Relaxed crystal structures

Mn3Ga2Al (P4/mmm), relaxed in r2SCAN:
{"group": "P4/mmm", "cell": {"a": 2.78, "c": 10.95}, "sites": [["Al", "1c", 0.5, 0.5, 0], ["Mn", "2g", 0, 0, 0.1668], ["Ga", "2h", 0.5, 0.5, 0.3333], ["Mn", "1b", 0, 0, 0.5]]}
